Relaxed structures from a DFT study of gaseous SiHEt2; name: diethylhydridosilicon

They can include metastable forms and fragments. An ion may have rearranged or come apart. Learned potentials proposed many of the starting structures.

The neutral form of SiHEt2 (4 C, 11 H and 1 Si atoms, doublet), relaxed in ωB97X-D3(BJ):
16
pbc="F F F"
Si 1.009 0.464 -0.948
H 1.734 1.766 -0.797
C -1.69 -0.485 -1.18
C -0.84 0.789 -1.119
H -1.409 -1.114 -2.041
H -1.561 -1.099 -0.273
H -2.765 -0.258 -1.271
H -1.147 1.414 -0.259
H -1.006 1.41 -2.015
C 0.826 -0.07 1.848
C 1.378 -0.641 0.533
H 1.075 -0.713 2.708
H -0.272 0.026 1.815
H 1.235 0.933 2.052
H 2.471 -0.776 0.601
H 0.96 -1.645 0.345

The cation of SiHEt2 (4 C, 11 H and 1 Si atoms, charge +1, singlet), relaxed in ωB97X-D3(BJ):
16
pbc="F F F"
Si -1.099 0.151 0.376
H -2.296 -0.307 1.101
C 0.637 -0.323 1.717
C 0.108 1.096 1.322
H 0.559 -0.517 2.795
H 0.048 -1.199 1.273
H 1.654 -0.508 1.349
H -0.267 1.663 2.182
H 0.842 1.676 0.752
C 0.572 -0.081 -1.916
C -0.832 -0.364 -1.36
H 0.824 0.988 -1.861
H 0.626 -0.38 -2.972
H 1.346 -0.648 -1.375
H -1.607 0.18 -1.935
H -1.114 -1.428 -1.447

The anion of SiHEt2 (4 C, 11 H and 1 Si atoms, charge -1, singlet), relaxed in ωB97X-D3(BJ):
16
pbc="F F F"
Si 1.12 0.327 -1.172
H 1.65 1.691 -0.664
C -1.674 -0.482 -1.174
C -0.785 0.759 -1.047
H -1.433 -1.038 -2.098
H -1.502 -1.179 -0.334
H -2.758 -0.254 -1.19
H -1.027 1.294 -0.109
H -1.016 1.463 -1.869
C 0.783 -0.009 1.783
C 1.363 -0.641 0.513
H 1.012 -0.58 2.707
H -0.316 0.076 1.721
H 1.172 1.015 1.916
H 2.454 -0.78 0.632
H 0.955 -1.663 0.384
